Relaxed structures from a DFT study of ScHCp2 adsorbed on Al/Sc-terminated Al3Sc(111)

They can include metastable forms and reference structures, such as a clean host or a free molecule. Learned potentials proposed many of the starting structures, and made any amorphous part.

A slab (Al84C10H11Sc29), relaxed in rev-vdW-DF2 with the first 56 atoms held:
134
Lattice="15.3199 0 0 -7.66 13.2674 0 0 0 25" pbc="T T F"
Sc 0 0 6
Al 7.66 0 6
Al 2.736 0.948 6
Al 10.396 0.948 6
Sc 5.471 1.895 6
Al 13.131 1.895 6
Al 0.547 2.843 6
Al 8.207 2.843 6
Al 3.283 3.791 6
Sc 10.943 3.791 6
Al -1.641 4.738 6
Al 6.019 4.738 6
Sc 1.094 5.686 6
Al 8.754 5.686 6
Al -3.83 6.634 6
Al 3.83 6.634 6
Al -1.094 7.581 6
Sc 6.566 7.581 6
Al 1.641 8.529 6
Al 9.301 8.529 6
Sc -3.283 9.477 6
Al 4.377 9.477 6
Al -0.547 10.424 6
Al 7.113 10.424 6
Al -5.471 11.372 6
Sc 2.189 11.372 6
Al -2.736 12.32 6
Al 4.924 12.32 6
Al 6.019 0.316 8.364
Al 13.678 0.316 8.364
Al 1.094 1.264 8.364
Sc 8.754 1.264 8.364
Al 3.83 2.211 8.364
Al 11.49 2.211 8.364
Sc -1.094 3.159 8.364
Al 6.566 3.159 8.364
Al 1.641 4.107 8.364
Al 9.301 4.107 8.364
Sc 4.377 5.054 8.364
Al 12.037 5.054 8.364
Al -0.547 6.002 8.364
Al 7.113 6.002 8.364
Al 2.189 6.95 8.364
Sc 9.848 6.95 8.364
Al -2.736 7.897 8.364
Al 4.924 7.897 8.364
Sc 0 8.845 8.364
Al 7.66 8.845 8.364
Al -4.924 9.793 8.364
Al 2.736 9.793 8.364
Al -2.189 10.74 8.364
Sc 5.471 10.74 8.364
Al 0.547 11.688 8.364
Al 8.207 11.688 8.364
Sc -4.377 12.636 8.364
Al 3.283 12.636 8.364
Sc 12.036 0.636 10.72
Sc 2.195 2.527 10.729
Sc 7.661 4.415 10.704
Sc -2.185 6.309 10.725
Sc 3.273 8.219 10.729
Sc 8.729 10.113 10.72
Sc -1.095 12.007 10.726
Al 4.355 0.616 10.767
Al -0.554 1.614 10.77
Al 7.153 1.574 10.782
Al 9.841 2.504 10.773
Al 4.914 3.512 10.777
Al 12.617 3.462 10.78
Al -0.012 4.397 10.78
Al 2.779 5.368 10.783
Al 10.394 5.397 10.765
Al 5.464 6.321 10.799
Al 0.538 7.299 10.772
Al 8.231 7.257 10.765
Al -4.328 8.24 10.755
Al -1.649 9.166 10.836
Al 5.995 9.171 10.781
Al 1.078 10.086 10.767
Al -3.827 11.039 10.843
Al 3.873 11.052 10.786
Al 6.534 12.002 10.763
Al -5.977 12.951 10.777
Al 1.634 12.986 10.778
Al 9.348 8.592 12.99
Sc -0.012 0.034 13.062
Sc 5.471 1.91 13.063
Sc 10.949 3.792 13.09
Al 8.743 5.606 13.103
Sc 1.116 5.69 13.069
Al 11.493 6.582 13.144
Al -0.458 10.392 13.13
Sc 2.199 11.377 13.066
Al -2.783 12.409 13.134
Al 8.223 2.801 13.224
Al 5.986 4.753 13.208
Al -1.014 7.568 13.162
Sc 6.657 7.611 13.164
Al 7.032 10.525 13.168
Al -5.509 11.45 13.169
Al 7.666 0.007 13.283
Al 2.737 0.948 13.274
Al 10.381 0.957 13.268
Al 13.142 1.922 13.269
Al 0.535 2.863 13.266
Al 3.298 3.822 13.262
Al -1.616 4.722 13.272
Al 3.866 6.635 13.276
Al 1.641 8.535 13.271
Al 4.397 9.496 13.294
Al 4.911 12.336 13.27
Sc -3.302 9.463 13.715
H 8.264 8.323 14.449
Sc 9.684 7.112 15.364
H 7.731 4.618 15.81
C -2.363 10.482 15.829
H -1.614 11.273 15.814
C -2.1 9.089 15.909
C -3.767 10.672 15.889
H -4.288 11.626 15.918
C -3.341 8.416 16.049
H -1.119 8.621 15.953
C -4.378 9.396 16.031
H -3.411 7.344 16.264
H 9.876 9.279 16.267
C 8.273 5.353 16.401
H 6.775 7.002 16.633
H 10.236 4.34 16.771
C 7.765 6.602 16.846
C 9.588 5.202 16.919
C 8.762 7.22 17.647
C 9.885 6.354 17.696
H 8.671 8.179 18.154
H 10.804 6.534 18.25

A slab (Al84C10H11Sc29), relaxed in rev-vdW-DF2 with the first 56 atoms held:
134
Lattice="15.3199 0 0 -7.66 13.2674 0 0 0 25" pbc="T T F"
Sc 0 0 6
Al 7.66 0 6
Al 2.736 0.948 6
Al 10.396 0.948 6
Sc 5.471 1.895 6
Al 13.131 1.895 6
Al 0.547 2.843 6
Al 8.207 2.843 6
Al 3.283 3.791 6
Sc 10.943 3.791 6
Al -1.641 4.738 6
Al 6.019 4.738 6
Sc 1.094 5.686 6
Al 8.754 5.686 6
Al -3.83 6.634 6
Al 3.83 6.634 6
Al -1.094 7.581 6
Sc 6.566 7.581 6
Al 1.641 8.529 6
Al 9.301 8.529 6
Sc -3.283 9.477 6
Al 4.377 9.477 6
Al -0.547 10.424 6
Al 7.113 10.424 6
Al -5.471 11.372 6
Sc 2.189 11.372 6
Al -2.736 12.32 6
Al 4.924 12.32 6
Al 6.019 0.316 8.364
Al 13.678 0.316 8.364
Al 1.094 1.264 8.364
Sc 8.754 1.264 8.364
Al 3.83 2.211 8.364
Al 11.49 2.211 8.364
Sc -1.094 3.159 8.364
Al 6.566 3.159 8.364
Al 1.641 4.107 8.364
Al 9.301 4.107 8.364
Sc 4.377 5.054 8.364
Al 12.037 5.054 8.364
Al -0.547 6.002 8.364
Al 7.113 6.002 8.364
Al 2.189 6.95 8.364
Sc 9.848 6.95 8.364
Al -2.736 7.897 8.364
Al 4.924 7.897 8.364
Sc 0 8.845 8.364
Al 7.66 8.845 8.364
Al -4.924 9.793 8.364
Al 2.736 9.793 8.364
Al -2.189 10.74 8.364
Sc 5.471 10.74 8.364
Al 0.547 11.688 8.364
Al 8.207 11.688 8.364
Sc -4.377 12.636 8.364
Al 3.283 12.636 8.364
Sc 12.016 0.635 10.708
Sc 7.657 4.431 10.718
Sc -2.199 6.318 10.717
Sc 3.302 8.236 10.71
Sc 8.759 10.099 10.707
Sc -1.079 11.985 10.708
Al 4.39 0.61 10.754
Al -0.576 1.598 10.796
Al 7.126 1.576 10.801
Sc 2.176 2.515 10.759
Al 9.808 2.506 10.775
Al 4.917 3.512 10.788
Al 12.603 3.467 10.767
Al 0.014 4.477 10.786
Al 2.717 5.388 10.844
Al 10.375 5.399 10.768
Al 5.452 6.298 10.777
Al 0.562 7.257 10.83
Al 8.242 7.265 10.775
Al -4.399 8.188 10.771
Al -1.604 9.151 10.757
Al 6.021 9.213 10.78
Al 1.081 10.09 10.766
Al -3.837 11.086 10.776
Al 3.877 11.066 10.784
Al 6.566 12.011 10.817
Al -6.008 12.928 10.764
Al 1.626 12.982 10.775
Al 2.848 0.744 13.046
Sc 5.436 1.901 13.143
Al 0.367 2.903 13.069
Sc 10.9 3.798 13.054
Al 3.429 3.908 13.119
Al -1.725 4.681 13.136
Al 3.908 6.664 13.149
Sc 6.586 7.613 13.064
Al -1.11 7.664 13.12
Al 1.634 8.605 13.131
Sc -3.278 9.467 13.055
Sc 2.198 11.39 13.064
Sc 0.055 0.078 13.178
Al 13.039 1.905 13.219
Al -5.463 11.335 13.238
Al -2.697 12.278 13.214
Al 7.658 0.014 13.274
Al 10.354 0.962 13.255
Al 8.191 2.827 13.273
Al 6.057 4.779 13.264
Al 8.757 5.718 13.267
Al 11.473 6.637 13.279
Al 9.315 8.52 13.263
Al 4.405 9.516 13.269
Al -0.528 10.408 13.261
Al 7.117 10.46 13.275
Al 4.947 12.331 13.274
Sc 1.09 5.646 13.673
H 0.519 1.711 14.488
Sc 2.265 2.48 15.236
C -0.228 5.656 15.842
C 0.473 6.888 15.797
H 0.022 7.877 15.794
H 5.135 1.146 15.923
H -1.308 5.533 15.882
C 1.864 6.611 15.868
H 2.664 7.346 15.925
H -4.635 12.739 15.946
C 0.731 4.612 15.986
C 2.025 5.206 16.012
H 0.441 3.583 16.237
H 2.983 4.726 16.216
C 3.067 0.447 16.425
C 4.167 1.345 16.389
C 2.045 1.038 17.211
C 3.829 2.484 17.163
H 4.478 3.339 17.347
H 1.077 0.594 17.437
C 2.518 2.298 17.671
H 1.976 2.993 18.31

A slab (Al84C10H11Sc29), relaxed in rev-vdW-DF2 with the first 56 atoms held:
134
Lattice="15.3199 0 0 -7.66 13.2674 0 0 0 25" pbc="T T F"
Sc 0 0 6
Al 7.66 0 6
Al 2.736 0.948 6
Al 10.396 0.948 6
Sc 5.471 1.895 6
Al 13.131 1.895 6
Al 0.547 2.843 6
Al 8.207 2.843 6
Al 3.283 3.791 6
Sc 10.943 3.791 6
Al -1.641 4.738 6
Al 6.019 4.738 6
Sc 1.094 5.686 6
Al 8.754 5.686 6
Al -3.83 6.634 6
Al 3.83 6.634 6
Al -1.094 7.581 6
Sc 6.566 7.581 6
Al 1.641 8.529 6
Al 9.301 8.529 6
Sc -3.283 9.477 6
Al 4.377 9.477 6
Al -0.547 10.424 6
Al 7.113 10.424 6
Al -5.471 11.372 6
Sc 2.189 11.372 6
Al -2.736 12.32 6
Al 4.924 12.32 6
Al 6.019 0.316 8.364
Al 13.678 0.316 8.364
Al 1.094 1.264 8.364
Sc 8.754 1.264 8.364
Al 3.83 2.211 8.364
Al 11.49 2.211 8.364
Sc -1.094 3.159 8.364
Al 6.566 3.159 8.364
Al 1.641 4.107 8.364
Al 9.301 4.107 8.364
Sc 4.377 5.054 8.364
Al 12.037 5.054 8.364
Al -0.547 6.002 8.364
Al 7.113 6.002 8.364
Al 2.189 6.95 8.364
Sc 9.848 6.95 8.364
Al -2.736 7.897 8.364
Al 4.924 7.897 8.364
Sc 0 8.845 8.364
Al 7.66 8.845 8.364
Al -4.924 9.793 8.364
Al 2.736 9.793 8.364
Al -2.189 10.74 8.364
Sc 5.471 10.74 8.364
Al 0.547 11.688 8.364
Al 8.207 11.688 8.364
Sc -4.377 12.636 8.364
Al 3.283 12.636 8.364
Sc 12.05 0.604 10.704
Sc 2.167 2.53 10.721
Al 4.897 3.455 10.724
Al -0.022 4.401 10.749
Sc -2.178 6.329 10.707
Sc 3.264 8.228 10.699
Sc 8.771 10.121 10.726
Sc -1.089 12.008 10.717
Al 4.369 0.629 10.809
Al -0.554 1.602 10.762
Al 7.15 1.572 10.788
Al 9.879 2.538 10.837
Al 12.565 3.473 10.831
Sc 7.643 4.439 10.766
Al 10.421 5.35 10.818
Al 2.761 5.369 10.775
Al 5.441 6.333 10.774
Al 0.531 7.306 10.764
Al 8.246 7.281 10.789
Al -4.396 8.201 10.766
Al -1.605 9.17 10.775
Al 6.019 9.159 10.81
Al 1.073 10.092 10.774
Al 3.875 11.036 10.78
Al -3.831 11.103 10.776
Al 6.555 11.963 10.783
Al -5.976 12.953 10.782
Al 1.634 12.988 10.778
Al 5.767 4.772 13.021
Sc 1.067 5.699 13.043
Al 13.205 1.87 13.128
Al 8.283 2.656 13.1
Al -1.565 4.712 13.094
Al 8.897 5.819 13.089
Al -3.822 6.746 13.12
Sc -3.268 9.519 13.057
Sc 2.202 11.352 13.065
Sc -7.642 13.259 13.066
Al 10.398 0.876 13.165
Sc 5.515 1.972 13.159
Al 3.22 3.816 13.223
Al 3.736 6.674 13.207
Sc 6.576 7.501 13.171
Al 2.755 0.957 13.283
Al 0.524 2.848 13.269
Al -1.094 7.609 13.273
Al 1.609 8.54 13.264
Al 9.326 8.562 13.279
Al 4.396 9.466 13.267
Al -0.537 10.42 13.272
Al 7.105 10.412 13.274
Al -5.44 11.409 13.263
Al 4.945 12.287 13.265
Al -2.74 12.363 13.287
Al 0.015 13.226 13.253
Sc 10.941 3.826 13.696
H 6.42 5.807 14.418
Sc 7.495 4.278 15.2
H 5.038 2.093 15.535
H -1.838 4.21 15.738
C 12.403 4.071 15.764
C 11.435 5.102 15.849
H 12.2 1.839 15.913
C 11.731 2.82 15.876
H 11.637 6.17 15.891
C 10.163 4.489 16.041
C 5.709 2.777 16.076
C 10.352 3.077 16.074
H 4.499 4.66 16.155
H 9.598 2.319 16.266
H 9.298 5.057 16.407
C 5.37 4.096 16.485
H 7.412 1.445 16.642
C 6.918 2.41 16.731
C 6.376 4.552 17.369
C 7.33 3.506 17.529
H 6.405 5.527 17.852
H 8.214 3.54 18.162

A slab (Al84C10H11Sc29), relaxed in rev-vdW-DF2 with the first 56 atoms held:
134
Lattice="15.3199 0 0 -7.66 13.2674 0 0 0 25" pbc="T T F"
Sc 0 0 6
Al 7.66 0 6
Al 2.736 0.948 6
Al 10.396 0.948 6
Sc 5.471 1.895 6
Al 13.131 1.895 6
Al 0.547 2.843 6
Al 8.207 2.843 6
Al 3.283 3.791 6
Sc 10.943 3.791 6
Al -1.641 4.738 6
Al 6.019 4.738 6
Sc 1.094 5.686 6
Al 8.754 5.686 6
Al -3.83 6.634 6
Al 3.83 6.634 6
Al -1.094 7.581 6
Sc 6.566 7.581 6
Al 1.641 8.529 6
Al 9.301 8.529 6
Sc -3.283 9.477 6
Al 4.377 9.477 6
Al -0.547 10.424 6
Al 7.113 10.424 6
Al -5.471 11.372 6
Sc 2.189 11.372 6
Al -2.736 12.32 6
Al 4.924 12.32 6
Al 6.019 0.316 8.364
Al 13.678 0.316 8.364
Al 1.094 1.264 8.364
Sc 8.754 1.264 8.364
Al 3.83 2.211 8.364
Al 11.49 2.211 8.364
Sc -1.094 3.159 8.364
Al 6.566 3.159 8.364
Al 1.641 4.107 8.364
Al 9.301 4.107 8.364
Sc 4.377 5.054 8.364
Al 12.037 5.054 8.364
Al -0.547 6.002 8.364
Al 7.113 6.002 8.364
Al 2.189 6.95 8.364
Sc 9.848 6.95 8.364
Al -2.736 7.897 8.364
Al 4.924 7.897 8.364
Sc 0 8.845 8.364
Al 7.66 8.845 8.364
Al -4.924 9.793 8.364
Al 2.736 9.793 8.364
Al -2.189 10.74 8.364
Sc 5.471 10.74 8.364
Al 0.547 11.688 8.364
Al 8.207 11.688 8.364
Sc -4.377 12.636 8.364
Al 3.283 12.636 8.364
Sc 12.01 0.639 10.709
Sc 7.672 4.437 10.71
Al 2.75 5.399 10.749
Sc -2.192 6.315 10.714
Sc 3.294 8.242 10.705
Sc 8.763 10.105 10.717
Sc -1.083 11.985 10.708
Al 4.378 0.597 10.805
Al -0.548 1.552 10.833
Al 7.112 1.58 10.819
Sc 2.209 2.527 10.767
Al 9.803 2.504 10.784
Al 4.949 3.495 10.761
Al 12.62 3.471 10.778
Al -0.025 4.406 10.787
Al 10.386 5.399 10.77
Al 5.45 6.299 10.779
Al 0.55 7.275 10.804
Al 8.247 7.264 10.771
Al -4.391 8.183 10.772
Al -1.596 9.138 10.774
Al 6.014 9.198 10.751
Al 1.078 10.081 10.778
Al -3.825 11.074 10.764
Al 3.862 11.057 10.766
Al 6.571 12.023 10.831
Al -6.061 12.942 10.787
Al 1.615 12.984 10.778
Al 3.434 4.005 13.025
Al 2.785 0.779 13.089
Al 0.354 2.904 13.092
Sc 10.912 3.797 13.064
Sc 6.58 7.597 13.051
Sc -3.258 9.439 13.055
Al 7.05 10.375 13.109
Al -5.361 11.333 13.132
Sc 2.175 11.373 13.063
Al 4.868 12.279 13.127
Sc 5.384 1.913 13.19
Al 13.064 1.951 13.156
Sc 1.123 5.639 13.163
Al 3.86 6.704 13.2
Al -2.691 12.246 13.219
Al 7.646 0.019 13.274
Al 10.355 0.958 13.27
Al 8.184 2.835 13.272
Al -1.692 4.76 13.259
Al 6.062 4.773 13.256
Al 8.765 5.714 13.268
Al 11.471 6.629 13.267
Al -1.063 7.573 13.28
Al 1.64 8.522 13.275
Al 9.315 8.524 13.281
Al 4.389 9.508 13.26
Al -0.53 10.384 13.253
Sc 0.045 0.016 13.668
H 3.725 1.552 14.511
Sc 2.149 2.704 15.196
H 1.633 5.914 15.671
H 6.519 11.081 15.772
C 7.055 12.027 15.777
C -6.858 12.185 15.834
C 14.119 0.048 15.859
H 13.054 0.262 15.91
H -6.124 11.383 15.879
C 1.08 0.307 15.988
C -0.163 1.003 16.02
H 4.168 5.038 15.96
H -0.327 2.062 16.211
C 1.94 4.992 16.182
H 2.075 0.666 16.287
C 3.283 4.571 16.387
C 1.092 4.14 16.936
H 0.008 4.227 17.002
C 3.262 3.447 17.248
H 4.132 2.897 17.6
C 1.904 3.181 17.591
H 1.553 2.39 18.251
